Relaxed structures: In0.1875Al0.5Ga0.3125N/In0.125Ga0.875N on ZnO(0001)

Each layer is strained to the substrate's lattice, and an alloy is one quasirandom cell.

Bulk In0.1875Al0.5Ga0.3125N, strained in its (0001) plane (8 Al, 5 Ga, 3 In and 16 N atoms), relaxed in r2SCAN+rVV10:
32
Lattice="6.456 0 0 -3.228 5.5911 0 0 0 10.3464" pbc="T T T"
N 1.622 0.937 0.682
N 3.233 3.703 0.727
N -0.007 3.713 0.751
N 4.83 0.936 0.876
Al 0.013 1.839 1.307
Al 3.214 1.862 1.342
Al -1.632 4.67 1.256
Al 1.634 4.652 1.312
N -1.745 4.709 3.126
N -0.01 1.734 3.171
N 3.246 1.882 3.247
N 1.739 4.719 3.215
Al 4.86 0.942 3.801
In -0.027 3.727 3.834
Al 3.251 3.737 3.807
Ga 1.602 0.915 3.859
N 4.891 1.064 5.718
N 3.379 3.71 5.7
N 1.578 0.9 5.843
N -0.131 3.664 5.95
Al 0.004 1.868 6.436
Ga 3.235 1.885 6.369
In 1.648 4.662 6.446
Al -1.625 4.651 6.471
N 0.087 1.908 8.332
N 3.126 1.93 8.33
N -1.631 4.656 8.404
N 1.611 4.553 8.56
Ga 1.611 0.944 9.036
In 4.826 0.972 9.101
Ga -0.017 3.704 9.088
Ga 3.231 3.707 9.102

A superlattice of the two layers (14 Al, 26 Ga, 8 In and 48 N atoms), relaxed in r2SCAN:
96
Lattice="6.456 0 0 -3.228 5.5911 0 0 0 31.2686" pbc="T T T"
N 1.636 0.929 0.698
N 4.828 0.924 0.707
N 3.227 3.725 0.678
N 0.009 3.737 0.902
Al 0.005 1.824 1.274
Al 3.231 1.865 1.285
Al -1.642 4.679 1.289
Al 1.651 4.678 1.326
N -0.028 1.716 3.141
N -1.758 4.709 3.143
N 3.259 1.885 3.205
N 1.751 4.738 3.216
Ga 1.6 0.921 3.838
Al 4.856 0.947 3.813
In -0.021 3.719 3.794
Al 3.249 3.735 3.808
N 4.882 1.067 5.717
N 3.369 3.703 5.696
N 1.572 0.903 5.822
N -0.135 3.662 5.92
Al 0 1.871 6.424
Ga 3.224 1.882 6.37
In 1.637 4.659 6.436
Al -1.628 4.649 6.45
N 0.088 1.908 8.318
N 3.121 1.924 8.326
N -1.631 4.657 8.384
N 1.607 4.552 8.549
Ga 1.606 0.94 9.036
In 4.828 0.972 9.09
Ga -0.022 3.702 9.079
Ga 3.233 3.708 9.083
N 1.616 0.93 11.033
N 3.235 3.7 11.046
N -0.013 3.705 11.086
N 4.831 0.932 11.211
Al 1.633 4.641 11.63
Al -1.637 4.655 11.606
Al 0.006 1.837 11.663
Al 3.217 1.865 11.668
N -0.022 1.734 13.54
N -1.751 4.682 13.482
N 1.742 4.702 13.513
N 3.252 1.89 13.562
Al 4.833 0.904 14.116
Ga 1.627 0.91 14.158
In -0.006 3.741 14.198
Al 3.225 3.729 14.165
N 4.735 0.864 16.016
N 1.717 0.866 16.097
N 3.23 3.715 16.095
N -0.003 3.823 16.319
In -0.016 1.795 16.827
Ga 3.237 1.848 16.772
Ga -1.646 4.67 16.817
Ga 1.644 4.68 16.795
N 3.234 1.864 18.791
N -1.724 4.731 18.765
N 1.728 4.737 18.751
N 0 1.757 18.938
Ga 3.228 3.737 19.445
Ga 1.625 0.928 19.493
Ga 4.836 0.927 19.5
In 0.006 3.77 19.474
N 3.228 3.728 21.429
N 1.624 0.926 21.467
N 4.835 0.925 21.471
N 0.002 3.732 21.611
Ga 0.002 1.849 22.12
Ga 3.229 1.872 22.086
Ga -1.631 4.662 22.12
Ga 1.632 4.661 22.124
N 3.229 1.878 24.043
N 0.002 1.86 24.097
N -1.629 4.661 24.073
N 1.632 4.661 24.076
Ga 1.636 0.93 24.684
Ga 4.824 0.93 24.683
Ga 0.001 3.749 24.68
Ga 3.23 3.724 24.713
N 1.72 0.889 26.624
N 4.741 0.89 26.622
N 0.002 3.844 26.643
N 3.231 3.723 26.682
In 0.002 1.857 27.329
Ga 3.231 1.86 27.328
Ga -1.618 4.678 27.299
Ga 1.624 4.679 27.295
N 3.233 1.868 29.319
N -1.705 4.724 29.261
N 1.714 4.727 29.255
N 0.001 1.767 29.449
Ga 1.631 0.927 29.996
Ga 4.831 0.924 30.003
Ga 3.229 3.741 29.954
In 0.008 3.771 30.026

A superlattice of the two layers (12 Al, 28 Ga, 8 In and 48 N atoms), relaxed in r2SCAN:
96
Lattice="6.456 0 0 -3.228 5.5911 0 0 0 31.2686" pbc="T T T"
N -0.029 1.717 0.601
N -1.76 4.711 0.599
N 3.259 1.885 0.671
N 1.752 4.74 0.682
In -0.022 3.721 1.234
Ga 1.6 0.923 1.285
Al 4.855 0.949 1.265
Al 3.248 3.735 1.259
N 3.372 3.705 3.142
N 4.884 1.069 3.165
N 1.574 0.905 3.269
N -0.135 3.663 3.361
Ga 3.227 1.885 3.815
Al 0.001 1.874 3.869
Al -1.625 4.65 3.894
In 1.638 4.66 3.875
N 0.088 1.91 5.759
N 3.125 1.929 5.767
N -1.63 4.657 5.826
N 1.611 4.552 5.986
Ga 1.609 0.942 6.466
In 4.829 0.97 6.529
Ga -0.018 3.706 6.516
Ga 3.233 3.71 6.529
N 1.621 0.933 8.454
N -0.008 3.712 8.521
N 3.235 3.704 8.497
N 4.833 0.933 8.648
Al -1.63 4.666 9.036
Al 0.015 1.84 9.079
Al 3.214 1.86 9.105
Al 1.632 4.648 9.085
N -0.007 1.734 10.938
N -1.739 4.702 10.907
N 3.246 1.879 10.999
N 1.738 4.711 10.982
Ga 1.609 0.92 11.624
Al 4.856 0.94 11.551
In -0.021 3.718 11.63
Al 3.249 3.725 11.574
N 4.882 1.065 13.449
N 3.372 3.689 13.463
N 1.588 0.908 13.603
N -0.121 3.653 13.76
Al -0.013 1.83 14.201
Ga 3.254 1.871 14.171
Al -1.642 4.657 14.211
In 1.666 4.686 14.21
N -0.017 1.722 16.088
N -1.738 4.71 16.094
N 3.229 1.859 16.175
N 1.7 4.707 16.319
Ga 1.594 0.918 16.801
In -0.046 3.693 16.835
Ga 4.846 0.939 16.866
Ga 3.239 3.721 16.86
N 1.61 0.931 18.792
N 4.849 0.947 18.832
N 3.244 3.723 18.82
N -0.004 3.722 18.968
Ga 3.225 1.866 19.438
Ga 0.007 1.851 19.498
Ga -1.625 4.669 19.48
Ga 1.633 4.665 19.455
N 3.226 1.873 21.392
N -1.626 4.665 21.427
N 1.631 4.662 21.413
N 0.005 1.858 21.462
Ga 1.638 0.928 22.042
Ga 4.821 0.927 22.029
Ga 0.004 3.752 22.027
Ga 3.228 3.724 22.053
N 1.72 0.888 23.975
N 4.74 0.888 23.965
N 3.231 3.723 24.021
N 0.003 3.846 23.985
Ga -1.617 4.676 24.64
Ga 1.623 4.678 24.637
In 0 1.86 24.665
Ga 3.232 1.86 24.669
N -1.701 4.721 26.601
N 1.711 4.724 26.594
N 3.234 1.869 26.656
N 0.002 1.769 26.782
Ga 1.63 0.927 27.322
Ga 4.834 0.924 27.329
Ga 3.229 3.741 27.282
In 0.009 3.768 27.377
N 1.637 0.932 29.287
N 4.827 0.924 29.296
N 3.226 3.724 29.266
N 0.011 3.736 29.515
Ga 0.005 1.819 29.935
Ga -1.649 4.681 29.947
Ga 3.231 1.868 29.951
Ga 1.658 4.681 29.99
